Relaxed surfaces of Ba3TiO5 (I4/mcm)

Miller indices refer to the conventional cell with roughly a = 7.5 Å, c = 11.5 Å. A slab's termination, or an adsorbate's site, needn't be the most stable one. Unless it was free, the lattice is the bulk crystal's, which may come from another functional.

A (112) slab (18 Ba, 30 O and 6 Ti atoms), relaxed in r2SCAN:
54
Lattice="7.8795 0 0 0 10.3358 0 0 0 27.5033" pbc="T T F"
Ba 6.284 5.891 8.197
O 0.89 7.793 8.206
Ba 1.802 10.278 8.313
O 7.33 3.995 9.227
Ba 4.971 2.305 9.303
O 2.24 2.424 9.349
O 7.486 1.129 9.403
O 3.962 10.216 9.52
Ti 0.494 2.636 9.831
O 4.632 5.241 9.779
Ti 0.537 7.689 9.944
O 6.618 7.513 10.217
Ba 4.025 7.792 10.393
O 1.218 9.197 10.718
O 1.375 6.365 10.852
O 0.579 2.705 11.647
Ba 2.848 4.466 11.621
Ba 2.739 0.742 11.831
Ba 6.869 10.306 11.836
O 5.182 2.363 11.923
Ba 6.817 5.168 11.905
O 4.295 9.188 12.851
O 4.216 6.345 13.075
Ba 1.591 7.67 13.238
O 6.825 7.761 13.449
Ti 5.03 2.532 13.747
O 1.1 0 13.752
O 1.1 5.168 13.752
Ti 5.05 7.804 13.756
O 3.256 2.575 14.055
Ba 0.61 2.666 14.266
O 5.864 3.991 14.429
O 5.785 1.148 14.652
Ba 3.263 5.168 15.599
O 4.899 7.973 15.58
Ba 3.211 0.029 15.667
Ba 7.341 9.594 15.672
Ba 7.232 5.87 15.883
O 1.622 7.631 15.857
O 0.826 3.97 16.651
O 0.982 1.139 16.786
Ba 6.055 2.543 17.11
O 3.462 2.823 17.286
Ti 1.664 2.646 17.559
O 5.448 5.095 17.724
Ti 1.707 7.699 17.673
O 6.119 0.12 17.983
O 2.594 9.207 18.101
O 7.84 7.912 18.155
Ba 5.11 8.03 18.2
O 2.75 6.341 18.276
Ba 0.399 0.058 19.19
O 1.31 2.543 19.298
Ba 3.796 4.445 19.307
